Relaxed surfaces of GeSb3Se6 (R3)

Miller indices refer to the conventional cell with roughly a = 7.0 Å, c = 22.2 Å. A slab's termination, or an adsorbate's site, needn't be the most stable one. Unless it was free, the lattice is the bulk crystal's, which may come from another functional.

A (01-12) slab (3 Ge, 9 Sb and 18 Se atoms), relaxed in r2SCAN+rVV10 with the first 10 atoms held:
30
Lattice="6.8105 0 0 0 8.4398 0 0 0 28.0859" pbc="T T F"
Se 2.207 0.254 12.366
Se 1.233 4.557 12.359
Ge 3.405 5.656 12.779
Sb 0 1.578 12.854
Se 4.613 3.779 13.838
Se 5.547 7.933 13.811
Sb 3.405 0.723 14.625
Sb 0 4.95 14.629
Se 2.462 6.966 15.648
Se 0.965 2.784 15.727
Se 5.915 3.543 7.136
Se 4.689 7.72 7.276
Sb 3.727 4.72 7.828
Ge 6.809 0.379 8.013
Se 2.449 2.49 8.497
Se 1.204 6.822 8.843
Sb 0.352 3.75 9.406
Sb 3.452 7.948 9.535
Se 5.94 1.533 10.294
Se 4.406 5.536 10.302
Se 4.46 1.979 17.432
Se 6.026 6.302 17.369
Ge 6.74 2.379 17.905
Sb 3.694 7.291 18.061
Se 2.555 5.096 18.843
Se 1.301 0.656 18.853
Sb 0.295 6.015 19.688
Sb 3.397 1.973 19.903
Se 6.512 3.508 20.026
Se 4.304 8.207 20.681

A (01-12) slab (6 Ge, 18 Sb and 36 Se atoms), relaxed in r2SCAN+rVV10 with the first 24 atoms held:
60
Lattice="8.4398 0 0 0 13.6209 0 0 0 29.9365" pbc="T T F"
Se 6.966 4.348 12.28
Se 6.966 11.159 12.28
Se 2.784 5.845 12.359
Se 2.784 12.656 12.359
Se 5.946 1.198 14.216
Se 1.81 2.173 14.209
Se 5.946 8.009 14.216
Se 1.81 8.983 14.209
Ge 2.908 0 14.63
Ge 2.908 6.81 14.63
Sb 7.27 3.405 14.704
Sb 7.27 10.216 14.704
Se 5.185 4.669 15.662
Se 1.031 5.603 15.688
Se 5.185 11.48 15.662
Se 1.031 12.413 15.688
Sb 6.415 0 16.476
Sb 2.202 3.405 16.48
Sb 6.415 6.81 16.476
Sb 2.202 10.216 16.48
Se 4.218 0.943 17.498
Se 4.218 7.754 17.498
Se 0.036 2.44 17.578
Se 0.036 9.251 17.578
Se 4.253 2.151 7.256
Se 4.781 5.598 9.016
Ge 4.373 3.292 9.089
Se 0.617 4.479 9.09
Se 0.735 11.315 9.098
Se 4.784 12.452 9.184
Sb 1.761 6.64 9.873
Ge 5.919 10.305 9.901
Sb 1.902 13.504 9.878
Se 7.974 1.072 10.295
Se 8.086 7.933 10.665
Se 3.943 9.024 10.665
Se 3.953 2.397 11.199
Sb 0.633 3.2 11.339
Sb 5.248 0.03 11.405
Sb 5.112 6.79 11.409
Sb 0.893 10.14 11.387
Se 3.635 4.359 19.11
Se 7.335 5.645 19.321
Se 3.363 11.113 19.501
Se 7.906 12.436 19.5
Ge 7.941 3.362 19.758
Sb 4.762 13.486 19.843
Sb 4.311 6.726 19.883
Ge 0.418 10.168 19.914
Se 2.535 0.967 20.654
Se 2.048 7.869 20.821
Se 6.858 8.968 20.777
Se 6.328 2.075 20.912
Sb 3.396 3.238 21.431
Sb 8.189 6.835 21.484
Se 0.829 3.751 21.727
Sb 3.634 10.595 21.973
Sb 7.939 13.08 21.961
Se 1.052 10.963 22.647
Se 5.341 12.587 22.692

A (0001) slab (2 Ge, 6 Sb and 12 Se atoms), relaxed in r2SCAN+rVV10 with the first 10 atoms held:
20
Lattice="6.8105 0 0 -3.4052 5.898 0 0 0 26.9573" pbc="T T F"
Se 0.965 1.951 10.945
Se -2.198 4.087 10.945
Se 1.233 5.758 10.945
Ge 0 0 12.112
Sb 0 3.932 12.349
Se 2.141 0.147 14.608
Se 5.612 1.781 14.608
Se 2.462 3.97 14.608
Sb 3.405 1.966 16.007
Sb 0 0 16.076
Se 2.438 0.013 7.084
Se 5.58 2.105 7.084
Se 2.197 3.78 7.084
Sb 0 3.932 8.423
Sb 3.405 1.966 8.465
Se 1.208 2.161 18.48
Se -2.137 3.772 18.48
Se 0.93 5.863 18.48
Sb 3.405 1.966 19.823
Ge 0 3.932 19.755

A (10-11) slab (3 Ge, 9 Sb and 18 Se atoms), relaxed in r2SCAN+rVV10 with the first 13 atoms held:
30
Lattice="6.8105 0 0 -3.4052 7.7223 0 0 0 30.6291" pbc="T T F"
Sb 3.405 0.69 11.874
Se -2.198 7.015 12.082
Sb 0 4.728 12.844
Se 2.207 3.422 13.379
Se 0.965 7.558 14.147
Sb 3.405 5.295 14.727
Se -1.264 3.838 14.959
Ge 3.405 1.462 15.736
Se 1.233 0.368 16.169
Se 2.462 4.366 16.966
Sb 0 2.192 17.577
Se 4.613 0.794 17.785
Sb 3.405 6.229 18.547
Sb 3.391 3.604 7.362
Se 5.525 2.15 7.532
Se -2.35 5.733 8.431
Se 2.129 2.199 9.12
Sb 0.004 3.807 9.058
Ge 3.418 7.453 9.931
Se 1.194 6.513 10.492
Se -0.935 2.863 11.27
Se -1.056 4.942 18.677
Se 1.014 1.565 19.948
Sb 0.016 6.191 20.62
Se 2.451 5.17 20.869
Ge -0.199 2.393 21.812
Se 4.463 1.428 22.024
Se -0.635 4.622 22.591
Sb 3.122 3.369 23.012
Se 1.286 1.552 23.449

A (11-23) slab (4 Ge, 12 Sb and 24 Se atoms), relaxed in r2SCAN+rVV10 with the first 13 atoms held:
40
Lattice="8.4398 0 0 2.7478 11.4715 0 0 0 26.6137" pbc="T T F"
Se 4.557 8.858 10.907
Sb 9.163 5.892 11.938
Sb 10.018 9.73 11.909
Se 6.966 6.266 13.277
Se 7.933 10.42 13.337
Ge 2.908 1.325 13.392
Sb 4.95 8.923 13.49
Se 5.946 2.58 13.569
Se 3.779 11.24 13.785
Se 1.81 3.451 14.006
Se 2.784 7.564 14.029
Sb 6.415 0.485 15.036
Sb 7.27 4.323 15.007
Se 9.902 10.816 6.553
Se 0.815 2.056 7.248
Sb 7.678 8.287 7.665
Se 5.216 2.688 7.904
Se 5.594 6.978 7.939
Ge 5.799 0.429 8.149
Sb 3.415 11.216 8.274
Se 6.702 10.534 8.542
Sb 1.917 3.619 9.018
Se 7.304 0.433 10.144
Se 8.992 7.916 10.149
Se 8.115 4.263 10.206
Ge 5.835 6.756 10.472
Sb 5.117 2.897 10.597
Se 2.703 1.689 10.679
Se 3.934 5.142 10.932
Se 6.981 8.202 16.037
Se 4.967 5.004 16.088
Se 4.244 0.684 16.5
Ge 2.339 7.691 16.457
Sb 1.945 3.34 16.64
Se 9.395 5.808 17.001
Se 8.051 2.543 17.176
Se 10.031 9.848 17.298
Sb 6.033 6.532 17.811
Sb 7.475 9.962 17.81
Se 3.925 7.923 18.235

A (01-18) slab (5 Ge, 15 Sb and 30 Se atoms), relaxed in r2SCAN+rVV10 with the first 18 atoms held:
50
Lattice="6.8105 0 0 0 17.4109 0 0 0 26.4958" pbc="T T F"
Se 5.867 2.165 11.261
Se 0.965 10.854 11.347
Sb 0 4.537 11.759
Sb 0 13.245 11.766
Se 2.207 0.188 12.2
Se 4.638 8.964 12.244
Se 5.547 16.123 12.9
Se 1.207 7.455 12.961
Ge 0 9.592 13.239
Sb 0 0.955 13.384
Se 2.462 14.248 13.79
Se 4.37 5.526 13.877
Sb 3.405 7.917 14.296
Sb 3.405 16.62 14.289
Se 5.612 12.271 14.729
Se 1.233 3.637 14.774
Se 2.141 10.795 15.43
Se 4.613 2.127 15.491
Se 2.354 10.951 7.215
Se 5.074 2.404 7.732
Se 5.841 9.264 7.88
Se 1.457 0.597 8.004
Sb 0.228 11.416 8.613
Se 2.535 7.569 8.725
Se 4.481 15.936 8.889
Ge 0.238 2.288 9.001
Sb 3.661 9.872 9.141
Sb 3.636 0.863 9.417
Se 1.237 14.255 9.725
Se 5.743 5.829 9.794
Se 1.814 3.927 9.917
Se 4.566 12.645 10.607
Sb 3.493 6.517 10.807
Ge 3.369 14.792 10.824
Ge 3.392 4.137 15.598
Sb 3.445 12.993 16.01
Se 0.94 0.295 16.445
Se 5.923 9.096 16.606
Sb 0.006 2.627 16.874
Sb 0.034 11.542 16.86
Se 4.861 15.701 17.352
Se 2.581 7.899 17.666
Se 3.077 4.008 18.012
Se 1.341 14.411 18.208
Se 6.018 5.911 18.358
Ge 0.079 16.53 18.543
Se 4.148 12.049 18.609
Sb 0.216 8.266 18.737
Sb 3.601 6.167 19.274
Sb 3.7 14.47 19.319

A (01-15) slab (3 Ge, 9 Sb and 18 Se atoms), relaxed in r2SCAN+rVV10 with the first 13 atoms held:
30
Lattice="6.8105 0 0 3.4052 12.345 0 0 0 25.5314" pbc="T T F"
Se 5.612 8.807 10.708
Sb 3.405 4.457 11.176
Se 4.37 2.03 11.256
Se 2.141 7.506 11.696
Sb 3.405 9.801 11.71
Se 1.233 0.365 12.521
Se 5.867 5.854 12.952
Sb 6.81 8.277 12.954
Ge 3.405 1.183 13.366
Se 8.018 11.379 13.532
Se 2.207 4.111 14.276
Sb 3.405 12.106 14.744
Se 4.37 9.679 14.824
Se 5.682 1.101 7.208
Se 5.788 12.035 8.334
Sb 3.606 1.92 8.467
Se 4.763 5.063 9.095
Sb 0.148 0.516 9.391
Se 9.287 10.519 9.415
Se 1.173 3.813 10.014
Ge 6.66 5.823 10.489
Se 5.674 2.884 15.217
Sb 6.94 5.146 15.511
Se 2.99 0.842 15.903
Se 8.046 8.165 16.17
Sb 3.426 3.311 16.42
Ge 3.45 8.938 17.002
Se 4.617 6.749 17.112
Se 7.519 4.818 18.122
Sb 6.854 7.283 18.31

A (10-17) slab (4 Ge, 12 Sb and 24 Se atoms), relaxed in r2SCAN+rVV10 with the first 15 atoms held:
40
Lattice="6.8105 0 0 -3.4052 15.6577 0 0 0 26.0816" pbc="T T F"
Se 1.233 4.731 11.046
Sb 3.405 0.004 11.219
Se -0.943 13.233 11.492
Se 4.613 6.2 11.843
Sb 0 1.765 12.096
Se 2.207 15.157 12.536
Ge 0 10.349 12.766
Se 0.965 8.076 12.862
Se 2.141 0.935 13.316
Sb 3.405 12.19 13.495
Se 4.638 9.915 13.859
Sb 0 5.188 14.032
Se 5.867 2.76 14.305
Se 1.207 11.384 14.656
Sb 3.405 6.949 14.909
Ge 3.455 15.38 7.211
Se -2.512 13.05 7.6
Sb 3.374 1.853 7.83
Se 3.083 6.783 8.341
Sb 3.293 10.718 8.288
Se 1.23 15.289 8.382
Se 1.217 1.068 9.015
Sb -0.05 12.257 9.245
Se -1.311 10 9.432
Se 4.436 3.155 9.811
Ge 3.322 5.322 10.009
Se 1.997 11.032 10.488
Sb 0.027 7.021 10.642
Se 2.158 4.713 15.403
Ge 3.15 15.595 15.508
Se -2.543 13.387 15.616
Sb 3.093 1.564 15.919
Se -1.242 6.146 16.083
Se 1.049 15.193 16.684
Sb 3.599 10.318 16.819
Se 2.503 8.009 17.101
Se 1.068 0.911 17.311
Sb 0.236 11.891 17.315
Se -0.994 9.821 18.11
Se 2.251 11.406 18.793
